Relaxed surfaces of CaPtIn2 (Cmcm)

Miller indices refer to the conventional cell with roughly a = 4.4 Å, b = 10.4 Å, c = 7.8 Å. A slab's termination, or an adsorbate's site, needn't be the most stable one. Unless it was free, the lattice is the bulk crystal's, which may come from another functional.

A (010) slab (6 Ca, 12 In and 6 Pt atoms), relaxed in r2SCAN+rVV10:
24
Lattice="4.4079 0 0 0 7.7851 0 0 0 29.2313" pbc="T T F"
Ca 0 5.839 7.677
In 2.204 0.445 8.306
In 2.204 3.448 8.306
Pt 0 1.946 9.116
Pt 2.204 5.839 9.744
In 0 4.287 10.557
In 0 7.39 10.557
Ca 2.204 1.946 11.334
Ca 2.204 5.839 12.707
In 0 0.402 13.52
In 0 3.49 13.52
Pt 2.204 1.946 14.267
Pt 0 5.839 14.964
In 2.204 4.295 15.711
In 2.204 7.383 15.711
Ca 0 1.946 16.524
Ca 0 5.839 17.897
In 2.204 0.395 18.675
In 2.204 3.498 18.675
Pt 0 1.946 19.488
Pt 2.204 5.839 20.115
In 0 4.338 20.925
In 0 7.34 20.925
Ca 2.204 1.946 21.555

A (170) slab (16 Ca, 32 In and 16 Pt atoms), relaxed in r2SCAN+rVV10:
64
Lattice="7.7851 0 0 0 16.2822 0 0 0 26.3716" pbc="T T F"
In 4.284 13.679 7.664
In 7.394 13.679 7.664
Ca 1.946 16.034 7.705
Pt 5.839 11.479 7.987
In 0.5 10.891 8.88
In 3.393 10.891 8.88
In 4.34 1.637 8.963
In 7.337 1.637 8.963
Ca 1.946 3.919 9.024
Ca 5.839 8.683 9.031
Pt 1.946 13.302 8.984
Pt 5.839 15.568 9.017
Pt 1.946 1.151 10.314
In 4.313 5.803 10.293
In 7.365 5.803 10.293
Ca 1.946 8.134 10.308
Pt 5.839 3.466 10.4
Ca 5.839 12.771 10.495
In 0.387 15.105 10.456
In 3.506 15.105 10.456
Pt 1.946 5.301 11.688
In 0.382 2.985 11.779
In 3.511 2.985 11.779
Pt 5.839 7.647 11.77
In 4.283 9.98 11.778
In 7.395 9.98 11.778
Ca 1.946 12.332 11.775
Ca 5.839 0.637 11.867
In 0.395 7.142 13.117
In 3.498 7.142 13.117
Pt 1.946 9.485 13.149
Ca 1.946 0.237 13.161
Ca 5.839 4.788 13.211
Pt 5.839 11.822 13.223
In 4.287 14.165 13.255
In 7.39 14.165 13.255
Ca 1.946 4.387 14.505
In 4.274 2.04 14.593
In 7.403 2.04 14.593
Ca 5.839 8.974 14.597
In 0.39 11.327 14.594
In 3.502 11.327 14.594
Pt 1.946 13.66 14.601
Pt 5.839 16.006 14.683
In 4.279 6.202 15.916
In 7.399 6.202 15.916
Ca 1.946 8.536 15.877
Pt 1.946 1.559 15.972
Pt 5.839 3.873 16.058
Ca 5.839 13.173 16.064
In 0.42 15.504 16.078
In 3.472 15.504 16.078
Ca 5.839 1.106 17.348
Ca 1.946 12.624 17.341
In 0.448 3.388 17.409
In 3.445 3.388 17.409
Pt 1.946 5.739 17.354
Pt 5.839 8.005 17.387
In 4.392 10.416 17.491
In 7.285 10.416 17.491
Pt 1.946 9.828 18.384
Ca 5.839 5.273 18.667
In 0.392 7.627 18.708
In 3.501 7.627 18.708

A (112) slab (8 Ca, 16 In and 8 Pt atoms), relaxed in r2SCAN+rVV10:
32
Lattice="5.6529 0 0 -2.2157 11.2478 0 0 0 24.8405" pbc="T T F"
In 3.182 1.206 7.487
Ca -0.595 4.064 7.918
In -0.54 7.446 7.947
Pt -0.344 10.141 7.953
In 2.333 5.962 8.155
Ca 2.4 9.355 8.231
Pt 2.122 3.315 8.839
In 0.438 1.025 8.917
Pt 3.521 7.342 10.352
In -0.562 9.597 10.521
In 3.465 4.628 10.85
Ca 3.25 1.285 10.873
In 0.518 3.195 11.098
Ca 0.66 6.482 11.068
Pt 0.329 0.469 11.696
In 2.212 9.372 11.739
Pt 1.887 4.448 13.144
In 3.441 6.794 13.101
In 1.697 1.723 13.743
Ca -0.66 9.684 13.772
In 4.404 0.29 13.99
Ca 4.619 3.632 13.967
In 0.562 6.569 14.319
Pt 2.132 8.824 14.489
In 1.778 3.893 15.923
Pt 0.094 1.603 16.001
Ca 3.253 6.81 16.61
In 3.32 10.203 16.686
Ca 2.811 0.853 16.923
Pt 0.344 6.024 16.887
In 0.54 8.72 16.894
In 4.686 3.711 17.353

A (130) slab (8 Ca, 16 In and 8 Pt atoms), relaxed in r2SCAN+rVV10:
32
Lattice="7.7851 0 0 0 8.4151 0 0 0 25.1083" pbc="T T F"
Pt 5.839 7.012 7.886
Ca 5.839 4.002 7.988
In 4.247 0.785 8.266
In 7.431 0.785 8.266
In 0.49 6.131 8.536
In 3.402 6.131 8.536
Ca 1.946 3.059 9.044
Pt 1.946 8.328 9.44
Pt 5.839 2.098 10.229
Ca 5.839 7.347 10.661
In 4.282 4.305 11.001
In 7.395 4.305 11.001
In 0.398 1.165 11.381
In 3.494 1.165 11.381
Ca 1.946 6.513 11.763
Pt 1.946 3.365 12.133
Pt 5.839 5.536 12.975
Ca 5.839 2.388 13.345
In 4.291 7.737 13.727
In 7.387 7.737 13.727
In 0.39 4.597 14.107
In 3.503 4.597 14.107
Ca 1.946 1.554 14.447
Pt 1.946 6.804 14.88
Pt 5.839 0.574 15.668
Ca 5.839 5.842 16.065
In 4.383 2.77 16.572
In 7.295 2.77 16.572
In 0.354 8.116 16.842
In 3.538 8.116 16.842
Ca 1.946 4.899 17.12
Pt 1.946 1.89 17.222
